Relaxed structures from a DFT study of gaseous Ge(OH)3; name: trihydroxogermanium

They can include metastable forms and fragments. An ion may have rearranged or come apart. Learned potentials proposed many of the starting structures.

The neutral form of Ge(OH)3 (1 Ge, 3 H and 3 O atoms, doublet), relaxed in ωB97X-D3(BJ):
7
pbc="F F F"
Ge -0.455 -0.228 -0.239
O 0.067 -1.13 1.203
H -0.45 -0.914 1.986
O 0.928 -0.202 -1.36
H 1.376 -1.052 -1.421
O -0.737 1.45 0.28
H -0.73 2.077 -0.451

The cation of Ge(OH)3 (1 Ge, 3 H and 3 O atoms, charge +1, singlet), relaxed in ωB97X-D3(BJ):
7
pbc="F F F"
Ge 0 0 0.001
O -0.13 -1.223 1.165
H -0.72 -1.073 1.92
O 1.011 -0.213 -1.342
H 1.501 -1.046 -1.415
O -0.881 1.436 0.177
H -0.781 2.118 -0.506

The anion of Ge(OH)3 (1 Ge, 3 H and 3 O atoms, charge -1, singlet), relaxed in ωB97X-D3(BJ):
7
pbc="F F F"
Ge 0.924 0.47 0.483
O 0.134 -1.109 1.151
H -0.806 -0.9 1.183
O 0.904 -0.118 -1.312
H 0.536 -1.007 -1.263
O -0.714 1.398 0.338
H -0.976 1.266 -0.58
